Relaxed structures: R-3 ZnSnF6(11-20) on I41/amd HfSiO4(110)

2 cells of ZnSnF6(11-20) on 3 of HfSiO4(110), with [1-10-1] along [1-1-1]; the film is strained by +3.3% and −0.6% in the plane and +0.3% along its normal. The learned potential PET-MAD placed the film on the substrate, for up to three pairs of terminations. DFT then relaxed up to 6 Å on each side of the interface, with the rest of the substrate held and the rest of the film rigid, and the same atoms of each slab alone.

The interface (96 F, 24 Hf, 96 O, 24 Si, 16 Sn and 16 Zn atoms), relaxed in r2SCAN+rVV10:
272
Lattice="5.5123 0 0 -1.3502 15.0457 0 0 0 53.76" pbc="T T F"
O 4.168 1.078 7.212
O 4.587 3.926 7.196
O 1.88 6.093 7.212
O 2.3 8.941 7.196
O -0.407 11.109 7.212
O 0.012 13.956 7.196
Si 4.37 2.507 7.993
Si 2.082 7.522 7.993
Si -0.205 12.537 7.993
Hf 0.467 5.013 8.254
Hf 3.692 10.029 8.254
Hf 1.404 15.044 8.254
O 3.02 2.213 8.945
O 0.732 7.228 8.945
O 3.957 12.243 8.945
O 0.192 2.815 8.963
O 3.417 7.83 8.963
O 1.129 12.845 8.963
O 1.317 0.427 9.639
O 1.898 4.593 9.65
O 4.542 5.442 9.639
O -0.39 9.609 9.65
O 2.255 10.457 9.639
O 2.835 14.624 9.65
Si 5.511 0.001 10.494
Hf 1.612 2.509 10.461
Si 3.224 5.016 10.494
Hf -0.676 7.524 10.461
Si 0.936 10.031 10.494
Hf 2.549 12.539 10.461
O 3.36 3.653 11.346
O 1.073 8.668 11.346
O -1.215 13.683 11.346
O 5.381 1.361 11.351
O 3.093 6.377 11.351
O 0.806 11.392 11.351
O 2.62 1.363 11.939
O 0.606 3.651 11.942
O 0.333 6.379 11.939
O 3.83 8.666 11.942
O 3.558 11.394 11.939
O 1.543 13.681 11.942
Si 2.756 0 12.804
Hf 4.368 2.508 12.804
Si 0.469 5.015 12.804
Hf 2.081 7.523 12.804
Si 3.693 10.03 12.804
Hf -0.207 12.538 12.804
O 4.06 0.442 13.661
O 4.677 4.574 13.661
O 1.773 5.457 13.661
O 2.389 9.589 13.661
O -0.515 10.472 13.661
O 0.102 14.604 13.661
O 0.308 2.066 14.264
O 2.916 2.949 14.264
O 3.533 7.081 14.264
O 0.629 7.965 14.264
O 1.246 12.096 14.264
O 3.854 12.98 14.264
Hf 0 0 15.122
Si 1.612 2.508 15.122
Hf 3.225 5.015 15.122
Si -0.675 7.523 15.122
Hf 0.937 10.03 15.122
Si 2.55 12.538 15.122
O 1.752 1.138 15.98
O 1.473 3.877 15.98
O -0.536 6.153 15.98
O 4.698 8.893 15.98
O 2.689 11.168 15.98
O 2.41 13.908 15.98
O 4.508 1.138 16.582
O 4.229 3.877 16.582
O 2.22 6.153 16.582
O 1.942 8.893 16.582
O -0.067 11.168 16.582
O -0.346 13.908 16.582
Hf 2.756 0 17.44
Si 4.368 2.508 17.44
Hf 0.469 5.015 17.44
Si 2.081 7.523 17.44
Hf 3.693 10.03 17.44
Si -0.207 12.538 17.44
O 3.064 2.066 18.298
O 0.16 2.949 18.298
O 0.777 7.081 18.298
O 3.385 7.965 18.298
O 4.002 12.096 18.298
O 1.097 12.98 18.298
O 1.304 0.442 18.9
O 1.921 4.574 18.9
O 4.529 5.457 18.9
O -0.367 9.589 18.9
O 2.241 10.472 18.9
O 2.858 14.604 18.9
Si 0 0 19.758
Hf 1.612 2.508 19.758
Si 3.225 5.015 19.758
Hf -0.675 7.523 19.758
Si 0.937 10.03 19.758
Hf 2.55 12.538 19.758
O 5.377 1.362 20.619
O 3.368 3.642 20.594
O 3.093 6.381 20.625
O 1.09 8.661 20.619
O 0.793 11.391 20.635
O -1.208 13.671 20.612
O 2.635 1.326 21.201
O 0.61 3.673 21.223
O 0.334 6.402 21.225
O 3.854 8.643 21.238
O 3.557 11.39 21.189
O 1.57 13.645 21.259
Si 3.687 10.031 22.038
Hf 4.355 2.518 22.07
Si 0.456 5.034 22.094
Hf 2.098 7.505 22.095
Hf -0.232 12.561 22.103
Si 1.426 15.028 22.1
O 4.657 4.638 22.945
O 1.781 5.509 22.927
O 2.365 9.595 22.874
O -0.531 10.486 22.909
O 0.07 14.576 22.889
O 4.04 0.413 23.009
O 2.858 2.972 23.389
O 0.254 2.122 23.512
O 0.644 7.96 23.588
O 3.8 12.864 23.593
O 3.503 7.194 23.729
O 1.195 12.117 23.689
Hf 0.922 10.041 24.263
Hf 0.11 0.127 24.393
Si 1.609 2.536 24.365
Hf 3.148 4.926 24.409
Si -0.656 7.626 24.544
Si 2.584 12.352 24.551
O 1.749 1.132 25.105
O 1.54 3.911 25.174
O -0.533 9.077 25.339
O 2.533 10.86 25.291
F 4.282 3.653 25.536
O -0.49 6.304 25.482
O 2.596 13.503 25.697
F -0.377 13.935 25.784
F 4.739 0.976 26.06
F 2.679 5.696 26.343
F -0.616 11.614 26.395
F 3.385 8.034 26.901
Zn 3.755 10.012 26.876
Zn 4.59 2.618 27.123
Sn 3.845 13.272 27.23
Sn 4.298 6.333 27.356
F 1.913 9.714 27.84
F 2.896 2.142 27.99
F 4.631 4.486 27.96
F 0.514 6.902 28.09
F -0.353 14.316 28.221
F 3.356 11.737 28.296
F 2.523 14.236 28.407
F 0.251 2.058 28.591
F -0.618 9.55 28.587
F 1.705 4.425 29.001
F 3.333 6.64 29.04
F 0.764 11.953 28.973
Sn 1.868 2.563 29.623
Sn 1.038 10.075 29.554
Zn 0.941 13.845 29.631
Zn 1.5 6.31 29.756
F 2.095 0.711 30.257
F 1.254 8.233 30.265
F 3.546 3.05 30.541
F -0.211 5.738 30.611
F 2.695 10.489 30.557
F -0.871 13.358 30.608
F 0.779 2.983 31.208
F 0.011 10.541 31.179
F 1.907 13.295 31.247
F 2.519 5.75 31.383
F 4.731 0.614 31.508
F 4.059 8.121 31.499
Zn 4.579 2.52 32.183
Sn 4.241 6.283 32.183
Zn 3.904 10.043 32.183
Sn 3.566 13.806 32.183
F 4.407 4.434 32.874
F 3.732 11.956 32.874
F 2.846 2.012 33.076
F 0.43 6.79 33.063
F 2.171 9.535 33.076
F -0.245 14.313 33.063
F 0.12 2.017 33.811
F 3.216 6.795 33.797
F -0.555 9.54 33.811
F 2.541 14.318 33.797
F 1.656 4.372 33.998
F 0.981 11.895 33.998
Sn 1.822 2.522 34.691
Zn 1.485 6.282 34.691
Sn 1.147 10.044 34.691
Zn 0.81 13.805 34.691
F 1.989 0.672 35.383
F 1.314 8.195 35.383
F 3.524 3.029 35.571
F -0.247 5.774 35.584
F 2.849 10.552 35.571
F -0.923 13.297 35.584
F 0.798 3.033 36.305
F 2.538 5.779 36.319
F 0.122 10.556 36.305
F 1.863 13.302 36.319
F 4.75 0.61 36.507
F 4.075 8.133 36.507
Zn 4.579 2.52 37.199
Sn 4.241 6.283 37.2
Zn 3.904 10.043 37.199
Sn 3.566 13.806 37.2
F 4.407 4.434 37.891
F 3.732 11.956 37.891
F 2.846 2.012 38.092
F 0.43 6.79 38.079
F 2.171 9.535 38.092
F -0.245 14.313 38.079
F 0.12 2.017 38.827
F 3.216 6.795 38.813
F -0.555 9.54 38.827
F 2.541 14.318 38.813
F 1.656 4.372 39.015
F 0.981 11.895 39.015
Sn 1.822 2.522 39.708
Zn 1.485 6.282 39.707
Sn 1.147 10.044 39.708
Zn 0.81 13.805 39.707
F 1.989 0.672 40.399
F 1.314 8.195 40.399
F -0.269 5.765 40.528
F -0.944 13.287 40.528
F 3.486 3.017 40.659
F 2.811 10.54 40.659
F 0.74 3.027 41.287
F 0.065 10.55 41.287
F 2.512 5.787 41.377
F 1.837 13.31 41.377
F 4.699 0.622 41.55
F 4.024 8.145 41.55
Sn 4.262 6.287 42.149
Sn 3.587 13.81 42.149
Zn 4.569 2.521 42.324
Zn 3.894 10.044 42.324
F 4.453 4.473 42.885
F 3.778 11.996 42.885
F 0.472 6.819 42.971
F -0.203 14.342 42.971
F 2.837 2.099 43.236
F 2.162 9.621 43.236
F 0.253 2.053 43.842
F -0.422 9.576 43.842
F 3.404 6.771 43.881
F 2.729 14.293 43.881
F 1.552 4.507 44.385
F 0.877 12.03 44.385
Zn 1.597 6.375 44.504
Zn 0.922 13.898 44.504
Sn 1.85 2.512 44.956
Sn 1.175 10.035 44.956
F 1.991 0.48 45.401
F 1.316 8.002 45.401
F 3.55 3.003 45.655
F 2.875 10.526 45.655
F 0.809 2.795 46.515
F 0.134 10.317 46.515

The strained slab of R-3 ZnSnF6(11-20) alone (96 F, 16 Sn and 16 Zn atoms), relaxed in r2SCAN+rVV10:
128
Lattice="5.5123 0 0 -1.3502 15.0457 0 0 0 34.56" pbc="T T F"
F -0.279 6.024 6.727
F -0.954 13.547 6.726
F 2.501 5.793 7.62
F 1.826 13.316 7.619
F 4.731 0.796 7.849
F 4.056 8.318 7.85
Sn 4.207 6.295 8.29
Sn 3.532 13.818 8.29
Zn 4.467 2.432 8.731
Zn 3.791 9.955 8.732
F 4.522 4.304 8.84
F 3.847 11.826 8.84
F 2.665 2.05 9.362
F 0.297 6.762 9.391
F 1.989 9.573 9.362
F -0.378 14.284 9.391
F 3.234 6.72 10.011
F 2.559 14.242 10.011
F 0.084 2.001 10.26
F -0.591 9.523 10.26
F 1.617 4.336 10.358
F 0.942 11.859 10.359
Zn 1.496 6.29 10.898
Zn 0.82 13.813 10.898
Sn 1.803 2.523 11.088
Sn 1.127 10.046 11.089
F 2.04 0.668 11.68
F 1.365 8.191 11.68
F 3.548 3.021 11.86
F -0.191 5.784 11.946
F 2.872 10.544 11.861
F -0.866 13.307 11.947
F 2.579 5.801 12.577
F 1.904 13.323 12.577
F 0.823 3.046 12.702
F 0.148 10.569 12.703
F 4.768 0.622 12.857
F 4.093 8.145 12.857
Zn 4.58 2.518 13.521
Sn 4.242 6.281 13.521
Zn 3.905 10.041 13.521
Sn 3.567 13.804 13.521
F 4.409 4.432 14.212
F 3.733 11.954 14.212
F 2.848 2.01 14.414
F 0.432 6.788 14.401
F 2.172 9.533 14.414
F -0.243 14.311 14.401
F 0.121 2.015 15.149
F 3.217 6.793 15.135
F -0.554 9.538 15.149
F 2.542 14.316 15.135
F 1.658 4.37 15.336
F 0.983 11.893 15.336
Sn 1.824 2.52 16.029
Zn 1.487 6.28 16.029
Sn 1.148 10.043 16.029
Zn 0.811 13.803 16.029
F 1.99 0.67 16.721
F 1.315 8.193 16.721
F 3.526 3.027 16.909
F -0.246 5.772 16.922
F 2.85 10.55 16.909
F -0.921 13.295 16.922
F 0.799 3.032 17.643
F 0.124 10.554 17.643
F 2.539 5.777 17.657
F 1.864 13.3 17.657
F 4.751 0.609 17.844
F 4.076 8.131 17.844
Zn 4.58 2.518 18.537
Sn 4.242 6.281 18.538
Zn 3.905 10.041 18.537
Sn 3.567 13.804 18.538
F 4.409 4.432 19.229
F 3.733 11.954 19.229
F 2.848 2.01 19.43
F 0.432 6.788 19.417
F 2.172 9.533 19.43
F -0.243 14.311 19.417
F 0.121 2.015 20.165
F 3.217 6.793 20.151
F -0.554 9.538 20.165
F 2.542 14.316 20.151
F 1.658 4.37 20.353
F 0.983 11.893 20.353
Sn 1.824 2.52 21.046
Zn 1.487 6.28 21.045
Sn 1.148 10.043 21.046
Zn 0.811 13.803 21.045
F 1.99 0.67 21.737
F 1.315 8.193 21.737
F -0.268 5.763 21.866
F -0.943 13.286 21.866
F 3.487 3.015 21.997
F 2.812 10.538 21.997
F 0.741 3.025 22.625
F 0.066 10.548 22.625
F 2.513 5.785 22.715
F 1.838 13.308 22.715
F 4.701 0.62 22.888
F 4.026 8.143 22.888
Sn 4.263 6.285 23.487
Sn 3.588 13.808 23.487
Zn 4.57 2.519 23.662
Zn 3.895 10.042 23.662
F 4.454 4.471 24.223
F 3.779 11.994 24.223
F 0.474 6.817 24.309
F -0.201 14.34 24.309
F 2.838 2.097 24.574
F 2.163 9.62 24.574
F 0.255 2.051 25.18
F 3.406 6.769 25.219
F -0.42 9.574 25.18
F 2.731 14.291 25.219
F 1.553 4.505 25.723
F 0.878 12.028 25.723
Zn 1.598 6.373 25.842
Zn 0.923 13.896 25.842
Sn 1.852 2.51 26.294
Sn 1.176 10.033 26.294
F 1.992 0.478 26.739
F 1.317 8 26.739
F 3.551 3.001 26.993
F 2.876 10.524 26.993
F 0.81 2.793 27.853
F 0.135 10.315 27.853
